Relaxed point defects in CdAlBS4 (I-4)

Each is one defect in a periodic cell, named by the atoms that it adds and removes. Nearby atoms may have rearranged, and its site needn't be the most stable one. Unless it was free, the lattice is the bulk crystal's, which may come from another functional.

Be in place of one B atom (Al8B7BeCd8S32, charge +1), loosely relaxed in r2SCAN+rVV10:
56
Lattice="-11.2447 0 0 0 -11.2447 0 -5.6223 -5.6223 8.9667" pbc="T T T"
Cd -5.672 -5.599 0
Al -8.481 -2.796 0.003
Cd -11.181 -0.045 0.04
S -4.344 -9.545 1.1
S -6.935 -7.389 1.237
S -4.319 -3.838 1.234
S -9.979 -3.815 1.33
S -6.972 -1.737 1.315
S -1.322 -1.7 1.301
S -9.66 -9.757 1.354
B -5.614 -8.457 2.128
S -11.801 -6.988 2.079
Be -11.247 -8.916 2.193
B -5.611 -2.795 2.207
B -11.272 -2.741 2.286
S -4.491 -7.171 3.057
S -6.666 -4.128 3.13
S -4.559 -12.724 3.162
S -6.644 -9.736 3.16
S -10.197 -12.719 3.252
S -12.508 -10.015 3.255
S -10.081 -6.644 3.253
S -12.371 -3.966 3.297
Cd -8.565 -8.585 4.338
Cd -8.36 -2.765 4.349
Al -5.592 -5.688 4.372
Al -5.616 -11.244 4.486
Cd -2.819 -8.456 4.464
Cd -2.921 -13.977 4.572
Al -11.333 -11.329 4.608
Al -11.329 -5.376 4.682
S -7.273 -6.692 5.513
S -4.143 -4.616 5.727
S -7.145 -12.309 5.77
S -9.778 -10.205 5.843
S -4.099 -10.217 5.791
S -12.738 -6.72 5.782
S -12.742 -12.422 5.981
S -9.69 -4.337 5.992
B -8.357 -11.18 6.739
B -14.08 -5.668 6.689
B -8.338 -5.643 6.69
B -14.09 -11.294 6.793
S -12.985 -15.591 7.58
S -7.259 -15.6 7.624
S -7.257 -9.813 7.571
S -15.166 -6.965 7.609
S -9.471 -6.907 7.614
S -15.204 -12.58 7.73
S -13.039 -9.95 7.705
Al -9.14 -14.481 8.103
S -9.121 -12.29 8.14
Al -14.06 -14.125 8.931
Al -8.401 -8.405 8.931
Cd -11.329 -5.741 8.923
Cd -5.641 -11.161 8.957

Be in place of one B atom (Al8B7BeCd8S32, charge +3), loosely relaxed in r2SCAN+rVV10:
56
Lattice="-11.2447 0 0 0 -11.2447 0 -5.6223 -5.6223 8.9667" pbc="T T T"
Al -8.391 -8.51 0.047
Cd -11.219 -11.175 0.157
S -4.297 -9.581 1.128
S -4.249 -3.89 1.198
S -6.889 -7.398 1.283
S -9.895 -3.889 1.3
S -6.897 -1.762 1.277
S -1.308 -1.773 1.254
S -9.699 -9.648 1.427
B -5.579 -8.501 2.143
B -11.193 -2.77 2.132
B -5.532 -2.815 2.156
S -12.431 -5.88 2.303
Be -10.936 -8.718 2.649
S -10.573 -6.66 3.018
S -4.458 -12.748 3.092
S -6.614 -9.84 3.111
S -4.481 -7.241 3.11
S -6.585 -4.117 3.077
S -10.231 -12.802 3.215
S -12.467 -9.842 3.208
S -12.295 -4.058 3.306
Al -5.607 -5.725 4.328
Cd -8.319 -2.805 4.286
Al -5.586 -11.344 4.427
Al -11.387 -11.328 4.491
Cd -2.864 -8.511 4.561
Cd -3.123 -14.016 4.734
Cd -7.997 -8.832 4.891
Al -11.319 -5.497 4.918
S -7.618 -6.44 5.111
S -7.132 -12.376 5.746
S -9.818 -10.311 5.79
S -4.115 -10.312 5.816
S -4.195 -4.724 5.767
S -12.732 -12.486 5.879
S -12.79 -6.803 5.915
S -9.755 -4.252 6.021
B -8.411 -5.599 6.637
B -8.401 -11.279 6.694
B -14.051 -11.383 6.776
B -14.132 -5.724 6.783
S -7.346 -9.773 7.407
S -9.499 -6.902 7.541
S -13.029 -15.61 7.603
S -7.247 -15.645 7.563
S -15.167 -12.663 7.723
S -13.001 -10.025 7.665
S -15.221 -6.975 7.735
Al -9.071 -14.485 8.164
S -9.032 -12.297 8.193
Cd -5.424 -10.858 8.512
Al -14.014 -8.447 8.941
Al -8.438 -8.391 8.859
Cd -11.314 -5.703 8.919
Cd -11.256 -11.277 8.951

Be in place of one B atom (Al8B7BeCd8S32, charge +2, atomic moments summing to 0.7 μB), loosely relaxed in r2SCAN+rVV10:
56
Lattice="-11.2447 0 0 0 -11.2447 0 -5.6223 -5.6223 8.9667" pbc="T T T"
Cd -11.213 -11.219 0.072
S -4.335 -9.589 1.119
S -4.298 -3.846 1.184
S -9.795 -9.591 1.335
S -6.91 -7.392 1.252
S -9.955 -3.826 1.324
S -6.952 -1.735 1.274
S -1.329 -1.699 1.279
S -11.952 -6.793 2.035
B -5.607 -8.489 2.128
B -5.585 -2.79 2.156
B -11.261 -2.74 2.216
Be -11.103 -8.648 2.543
S -4.524 -12.733 3.111
S -6.662 -9.807 3.116
S -4.489 -7.223 3.08
S -6.63 -4.114 3.069
S -10.215 -12.739 3.244
S -10.182 -6.726 3.197
S -12.448 -9.912 3.296
S -12.331 -3.947 3.321
Al -5.577 -5.679 4.317
Cd -8.344 -2.809 4.321
Al -5.611 -11.308 4.451
Cd -2.846 -8.492 4.521
Cd -2.975 -13.997 4.58
Al -11.352 -11.32 4.6
Al -11.326 -5.433 4.71
Cd -8.143 -8.807 4.831
S -7.497 -6.487 5.225
S -4.176 -4.633 5.729
S -7.145 -12.358 5.765
S -4.125 -10.26 5.784
S -12.775 -6.726 5.802
S -12.755 -12.447 5.945
S -9.801 -10.292 5.919
S -9.762 -4.278 6.01
B -8.406 -5.597 6.646
B -14.117 -5.675 6.706
B -14.097 -11.32 6.776
B -8.355 -11.254 6.78
S -7.251 -9.807 7.509
S -9.475 -6.917 7.55
S -13.021 -15.604 7.599
S -7.269 -15.614 7.569
S -15.21 -6.956 7.64
S -15.197 -12.607 7.708
S -13.041 -9.98 7.687
Al -9.113 -14.486 8.149
S -9.023 -12.3 8.254
Al -14.034 -14.104 8.948
Cd -11.276 -11.251 8.941
Cd -5.578 -11.127 8.875
Al -14.09 -8.421 8.944
Al -8.398 -8.393 8.885
Cd -11.319 -5.743 8.88
